Relaxed surfaces of Co3NiCu8 (P3m1)

Miller indices refer to the conventional cell with roughly a = 2.5 Å, c = 24.7 Å. A slab's termination, or an adsorbate's site, needn't be the most stable one. Unless it was free, the lattice is the bulk crystal's, which may come from another functional.

A (0001) slab (3 Co, 8 Cu and 1 Ni atoms, net moment 5.8 μB), relaxed in RPBE with the first 6 atoms held:
12
Lattice="2.5571 0 0 -1.2786 2.2145 0 0 0 37.3495" pbc="T T F"
Cu 0 0 5.841
Cu 0 1.476 7.972
Cu 1.279 0.738 10.113
Cu 0 0 12.26
Cu 0 1.476 14.408
Cu 1.279 0.738 16.554
Co 0 0 18.682
Ni 0 1.476 20.702
Co 1.279 0.738 22.771
Co 0 0 24.741
Cu 0 1.476 26.876
Cu 1.279 0.738 28.999

A (0001) slab with H added as an adsorbate (21 Co, 56 Cu, 1 H and 7 Ni atoms, net moment 40 μB), relaxed in RPBE with the first 42 atoms held:
85
Lattice="-1.2786 6.6436 0 -6.3928 2.2145 0 0 0 37.3495" pbc="T T F"
Cu 0 0 5.841
Cu -3.836 2.215 5.841
Cu -1.279 2.215 5.841
Cu -5.114 4.429 5.841
Cu -2.557 4.429 5.841
Cu -6.393 6.644 5.841
Cu -3.836 6.644 5.841
Cu -2.557 1.476 7.972
Cu -6.393 3.691 7.972
Cu -3.836 3.691 7.972
Cu -1.279 3.691 7.972
Cu -5.114 5.905 7.972
Cu -2.557 5.905 7.972
Cu -6.393 8.12 7.972
Cu -1.279 0.738 10.113
Cu -5.114 2.953 10.113
Cu -2.557 2.953 10.113
Cu -6.393 5.167 10.113
Cu -3.836 5.167 10.113
Cu -1.279 5.167 10.113
Cu -5.114 7.382 10.113
Cu 0 0 12.26
Cu -3.836 2.215 12.26
Cu -1.279 2.215 12.26
Cu -5.114 4.429 12.26
Cu -2.557 4.429 12.26
Cu -6.393 6.644 12.26
Cu -3.836 6.644 12.26
Cu -2.557 1.476 14.408
Cu -6.393 3.691 14.408
Cu -3.836 3.691 14.408
Cu -1.279 3.691 14.408
Cu -5.114 5.905 14.408
Cu -2.557 5.905 14.408
Cu -6.393 8.12 14.408
Cu -1.279 0.738 16.554
Cu -5.114 2.953 16.554
Cu -2.557 2.953 16.554
Cu -6.393 5.167 16.554
Cu -3.836 5.167 16.554
Cu -1.279 5.167 16.554
Cu -5.114 7.382 16.554
Co 0 0 18.68
Co -3.836 2.214 18.681
Co -1.278 2.215 18.681
Co -5.114 4.429 18.681
Co -2.557 4.429 18.681
Co -6.393 6.643 18.681
Co -3.836 6.644 18.681
Ni -2.557 1.477 20.697
Ni -6.392 3.69 20.697
Ni -3.835 3.691 20.697
Ni -1.279 3.691 20.697
Ni -5.114 5.905 20.698
Ni -2.557 5.907 20.697
Ni -6.394 8.119 20.697
Co -1.277 0.739 22.766
Co -5.114 2.951 22.766
Co -2.557 2.953 22.765
Co -6.394 5.167 22.763
Co -3.835 5.166 22.763
Co -1.28 5.168 22.766
Co -5.114 7.383 22.763
Co 0 0 24.727
Co -3.826 2.212 24.737
Co -1.281 2.224 24.737
Co -5.112 4.431 24.727
Co -2.564 4.422 24.737
Co -6.392 6.64 24.727
Co -3.839 6.645 24.727
Cu -2.539 1.469 26.885
Cu -6.393 3.691 26.853
Cu -3.851 3.679 26.885
Cu -1.281 3.711 26.885
Cu -5.114 5.905 26.857
Cu -2.557 5.905 26.853
Cu -6.393 8.12 26.853
Cu -1.271 0.735 29.044
Cu -5.121 2.947 29.044
Cu -2.557 2.953 28.982
Cu -6.399 5.191 28.969
Cu -3.853 5.15 28.969
Cu -1.28 5.176 29.044
Cu -5.091 7.375 28.969
H 0 0 30.003

A (0001) slab with H added as an adsorbate (21 Co, 56 Cu, 1 H and 7 Ni atoms, net moment 40.2 μB), relaxed in RPBE with the first 42 atoms held:
85
Lattice="-1.2786 6.6436 0 -6.3928 2.2145 0 0 0 37.3495" pbc="T T F"
Cu -1.279 0.738 5.851
Cu -5.114 2.953 5.851
Cu -2.557 2.953 5.851
Cu -6.393 5.167 5.851
Cu -3.836 5.167 5.851
Cu -1.279 5.167 5.851
Cu -5.114 7.382 5.851
Cu -2.557 1.476 7.973
Cu -6.393 3.691 7.973
Cu -3.836 3.691 7.973
Cu -1.279 3.691 7.973
Cu -5.114 5.905 7.973
Cu -2.557 5.905 7.973
Cu -6.393 8.12 7.973
Co 0 0 10.109
Co -3.836 2.215 10.109
Co -1.279 2.215 10.109
Co -5.114 4.429 10.109
Co -2.557 4.429 10.109
Co -6.393 6.644 10.109
Co -3.836 6.644 10.109
Co -1.279 0.738 12.078
Co -5.114 2.953 12.078
Co -2.557 2.953 12.078
Co -6.393 5.167 12.078
Co -3.836 5.167 12.078
Co -1.279 5.167 12.078
Co -5.114 7.382 12.078
Ni -2.557 1.476 14.147
Ni -6.393 3.691 14.147
Ni -3.836 3.691 14.147
Ni -1.279 3.691 14.147
Ni -5.114 5.905 14.147
Ni -2.557 5.905 14.147
Ni -6.393 8.12 14.147
Co 0 0 16.167
Co -3.836 2.215 16.167
Co -1.279 2.215 16.167
Co -5.114 4.429 16.167
Co -2.557 4.429 16.167
Co -6.393 6.644 16.167
Co -3.836 6.644 16.167
Cu -1.279 0.738 18.294
Cu -5.115 2.954 18.292
Cu -2.558 2.952 18.292
Cu -6.393 5.167 18.293
Cu -3.834 5.167 18.292
Cu -1.279 5.167 18.293
Cu -5.114 7.382 18.293
Cu -2.557 1.476 20.441
Cu -6.393 3.691 20.441
Cu -3.836 3.691 20.44
Cu -1.28 3.69 20.434
Cu -5.113 5.905 20.434
Cu -2.557 5.906 20.441
Cu -6.393 8.121 20.434
Cu -3.836 2.213 22.582
Cu -1.277 2.218 22.586
Cu -5.115 4.43 22.582
Cu -2.556 4.43 22.582
Cu -6.393 6.644 22.573
Cu -3.84 6.643 22.586
Cu -7.669 8.855 22.586
Cu -1.279 0.738 24.71
Cu -5.111 2.951 24.721
Cu -2.557 2.956 24.721
Cu -6.389 5.173 24.733
Cu -3.839 5.166 24.721
Cu -1.276 5.161 24.733
Cu -5.121 7.383 24.733
Cu -2.556 1.476 26.845
Cu -6.394 3.69 26.845
Cu -2.557 5.906 26.845
Cu -3.836 3.691 26.851
Cu -1.276 3.671 26.881
Cu -5.098 5.918 26.881
Cu -6.412 8.128 26.881
Cu -0.007 0.003 29.037
Cu -3.859 2.221 28.963
Cu -1.278 2.207 29.037
Cu -5.097 4.446 28.963
Cu -2.551 4.406 28.963
Cu -6.393 6.644 28.978
Cu -3.83 6.648 29.037
H -1.279 0.738 29.988

A (0001) slab with S added as an adsorbate (21 Co, 56 Cu, 7 Ni and 1 S atoms, net moment 40 μB), relaxed in RPBE with the first 42 atoms held:
85
Lattice="-1.2786 6.6436 0 -6.3928 2.2145 0 0 0 37.3495" pbc="T T F"
Cu 0 0 5.841
Cu -3.836 2.215 5.841
Cu -1.279 2.215 5.841
Cu -5.114 4.429 5.841
Cu -2.557 4.429 5.841
Cu -6.393 6.644 5.841
Cu -3.836 6.644 5.841
Cu -2.557 1.476 7.972
Cu -6.393 3.691 7.972
Cu -3.836 3.691 7.972
Cu -1.279 3.691 7.972
Cu -5.114 5.905 7.972
Cu -2.557 5.905 7.972
Cu -6.393 8.12 7.972
Cu -1.279 0.738 10.113
Cu -5.114 2.953 10.113
Cu -2.557 2.953 10.113
Cu -6.393 5.167 10.113
Cu -3.836 5.167 10.113
Cu -1.279 5.167 10.113
Cu -5.114 7.382 10.113
Cu 0 0 12.26
Cu -3.836 2.215 12.26
Cu -1.279 2.215 12.26
Cu -5.114 4.429 12.26
Cu -2.557 4.429 12.26
Cu -6.393 6.644 12.26
Cu -3.836 6.644 12.26
Cu -2.557 1.476 14.408
Cu -6.393 3.691 14.408
Cu -3.836 3.691 14.408
Cu -1.279 3.691 14.408
Cu -5.114 5.905 14.408
Cu -2.557 5.905 14.408
Cu -6.393 8.12 14.408
Cu -1.279 0.738 16.554
Cu -5.114 2.953 16.554
Cu -2.557 2.953 16.554
Cu -6.393 5.167 16.554
Cu -3.836 5.167 16.554
Cu -1.279 5.167 16.554
Cu -5.114 7.382 16.554
Co 0 0 18.68
Co -3.836 2.214 18.679
Co -1.278 2.215 18.679
Co -5.114 4.429 18.68
Co -2.557 4.429 18.679
Co -6.393 6.643 18.68
Co -3.836 6.644 18.68
Ni -2.557 1.477 20.697
Ni -6.392 3.691 20.696
Ni -3.835 3.691 20.697
Ni -1.279 3.691 20.697
Ni -5.114 5.905 20.697
Ni -2.557 5.906 20.696
Ni -6.393 8.119 20.696
Co -1.278 0.739 22.763
Co -5.114 2.952 22.763
Co -2.557 2.953 22.772
Co -6.395 5.168 22.765
Co -3.836 5.165 22.765
Co -1.279 5.168 22.763
Co -5.112 7.383 22.765
Co 0 0 24.722
Co -3.833 2.215 24.74
Co -1.28 2.217 24.74
Co -5.115 4.431 24.729
Co -2.559 4.426 24.74
Co -6.391 6.644 24.729
Co -3.837 6.642 24.729
Cu -2.546 1.464 26.881
Cu -6.397 3.682 26.864
Cu -3.853 3.687 26.881
Cu -1.273 3.707 26.881
Cu -5.114 5.905 26.866
Cu -2.547 5.907 26.864
Cu -6.399 8.128 26.864
Cu -2.557 2.953 28.945
Cu -6.384 5.165 28.964
Cu -3.838 5.175 28.964
Cu -5.12 7.375 28.964
Cu -1.329 0.766 29.057
Cu -5.065 2.982 29.057
Cu -1.278 5.11 29.057
S 0 0 30.696

A (0001) slab with S added as an adsorbate (21 Co, 56 Cu, 7 Ni and 1 S atoms, net moment 40 μB), relaxed in RPBE with the first 42 atoms held:
85
Lattice="-1.2786 6.6436 0 -6.3928 2.2145 0 0 0 37.3495" pbc="T T F"
Cu 0 0 5.841
Cu -3.836 2.215 5.841
Cu -1.279 2.215 5.841
Cu -5.114 4.429 5.841
Cu -2.557 4.429 5.841
Cu -6.393 6.644 5.841
Cu -3.836 6.644 5.841
Cu -2.557 1.476 7.972
Cu -6.393 3.691 7.972
Cu -3.836 3.691 7.972
Cu -1.279 3.691 7.972
Cu -5.114 5.905 7.972
Cu -2.557 5.905 7.972
Cu -6.393 8.12 7.972
Cu -1.279 0.738 10.113
Cu -5.114 2.953 10.113
Cu -2.557 2.953 10.113
Cu -6.393 5.167 10.113
Cu -3.836 5.167 10.113
Cu -1.279 5.167 10.113
Cu -5.114 7.382 10.113
Cu 0 0 12.26
Cu -3.836 2.215 12.26
Cu -1.279 2.215 12.26
Cu -5.114 4.429 12.26
Cu -2.557 4.429 12.26
Cu -6.393 6.644 12.26
Cu -3.836 6.644 12.26
Cu -2.557 1.476 14.408
Cu -6.393 3.691 14.408
Cu -3.836 3.691 14.408
Cu -1.279 3.691 14.408
Cu -5.114 5.905 14.408
Cu -2.557 5.905 14.408
Cu -6.393 8.12 14.408
Cu -1.279 0.738 16.554
Cu -5.114 2.953 16.554
Cu -2.557 2.953 16.554
Cu -6.393 5.167 16.554
Cu -3.836 5.167 16.554
Cu -1.279 5.167 16.554
Cu -5.114 7.382 16.554
Co 0 0 18.679
Co -3.836 2.216 18.679
Co -1.278 2.214 18.679
Co -5.114 4.429 18.681
Co -2.557 4.429 18.679
Co -6.393 6.643 18.679
Co -3.837 6.643 18.679
Ni -2.557 1.476 20.695
Ni -6.393 3.69 20.697
Ni -3.835 3.691 20.697
Ni -1.279 3.69 20.696
Ni -5.115 5.906 20.697
Ni -2.558 5.906 20.696
Ni -6.392 8.12 20.696
Co -1.281 0.741 22.766
Co -2.558 2.949 22.766
Co -5.111 2.953 22.765
Co -6.394 5.165 22.765
Co -3.837 5.17 22.765
Co -1.279 5.167 22.759
Co -5.111 7.383 22.766
Co -3.838 2.221 24.737
Co -1.272 2.213 24.737
Co -5.114 4.429 24.735
Co -2.552 4.434 24.725
Co -6.4 6.646 24.725
Co -3.84 6.638 24.737
Co -1.277 6.637 24.725
Cu -2.557 1.476 26.878
Cu -6.394 3.673 26.874
Cu -3.82 3.699 26.874
Cu -1.292 3.681 26.862
Cu -5.129 5.915 26.874
Cu -2.559 5.922 26.862
Cu -6.378 8.113 26.862
Cu -1.279 5.167 28.929
Cu -5.112 2.958 28.965
Cu -6.39 5.163 28.965
Cu -3.841 5.167 28.965
Cu -1.237 0.715 29.064
Cu -2.558 3.001 29.064
Cu -5.155 7.357 29.064
S -2.557 1.476 30.713

A (0001) slab with S added as an adsorbate (21 Co, 56 Cu, 7 Ni and 1 S atoms, net moment 40.1 μB), relaxed in RPBE with the first 42 atoms held:
85
Lattice="-1.2786 6.6436 0 -6.3928 2.2145 0 0 0 37.3495" pbc="T T F"
Cu -1.279 0.738 5.851
Cu -5.114 2.953 5.851
Cu -2.557 2.953 5.851
Cu -6.393 5.167 5.851
Cu -3.836 5.167 5.851
Cu -1.279 5.167 5.851
Cu -5.114 7.382 5.851
Cu -2.557 1.476 7.973
Cu -6.393 3.691 7.973
Cu -3.836 3.691 7.973
Cu -1.279 3.691 7.973
Cu -5.114 5.905 7.973
Cu -2.557 5.905 7.973
Cu -6.393 8.12 7.973
Co 0 0 10.109
Co -3.836 2.215 10.109
Co -1.279 2.215 10.109
Co -5.114 4.429 10.109
Co -2.557 4.429 10.109
Co -6.393 6.644 10.109
Co -3.836 6.644 10.109
Co -1.279 0.738 12.078
Co -5.114 2.953 12.078
Co -2.557 2.953 12.078
Co -6.393 5.167 12.078
Co -3.836 5.167 12.078
Co -1.279 5.167 12.078
Co -5.114 7.382 12.078
Ni -2.557 1.476 14.147
Ni -6.393 3.691 14.147
Ni -3.836 3.691 14.147
Ni -1.279 3.691 14.147
Ni -5.114 5.905 14.147
Ni -2.557 5.905 14.147
Ni -6.393 8.12 14.147
Co 0 0 16.167
Co -3.836 2.215 16.167
Co -1.279 2.215 16.167
Co -5.114 4.429 16.167
Co -2.557 4.429 16.167
Co -6.393 6.644 16.167
Co -3.836 6.644 16.167
Cu -1.279 0.739 18.299
Cu -5.115 2.952 18.299
Cu -2.557 2.952 18.297
Cu -6.392 5.167 18.299
Cu -3.836 5.167 18.297
Cu -1.278 5.168 18.297
Cu -5.114 7.382 18.294
Cu -3.835 3.69 20.444
Cu -1.278 3.692 20.444
Cu -2.558 5.906 20.444
Cu -2.559 1.475 20.451
Cu -6.393 3.691 20.454
Cu -5.114 5.908 20.451
Cu -6.391 8.119 20.451
Cu -3.836 2.218 22.602
Cu -1.281 2.217 22.595
Cu -5.111 4.43 22.595
Cu -2.557 4.429 22.588
Cu -6.395 6.641 22.602
Cu -3.833 6.643 22.602
Cu -1.279 6.64 22.595
Cu -1.277 0.741 24.74
Cu -5.118 2.953 24.74
Cu -2.554 2.958 24.75
Cu -6.391 5.164 24.74
Cu -3.833 5.162 24.75
Cu -1.285 5.168 24.75
Cu -5.114 7.382 24.722
Cu -2.57 1.474 26.875
Cu -6.393 3.691 26.876
Cu -3.842 3.674 26.891
Cu -1.261 3.694 26.891
Cu -5.11 5.917 26.875
Cu -2.569 5.919 26.891
Cu -6.385 8.11 26.875
Cu -6.388 2.223 28.976
Cu -1.274 2.206 28.976
Cu -5.124 4.429 28.976
Cu -2.557 4.429 28.955
Cu -3.836 2.273 29.065
Cu -6.443 6.614 29.065
Cu -3.785 6.615 29.065
S -5.114 7.382 30.703
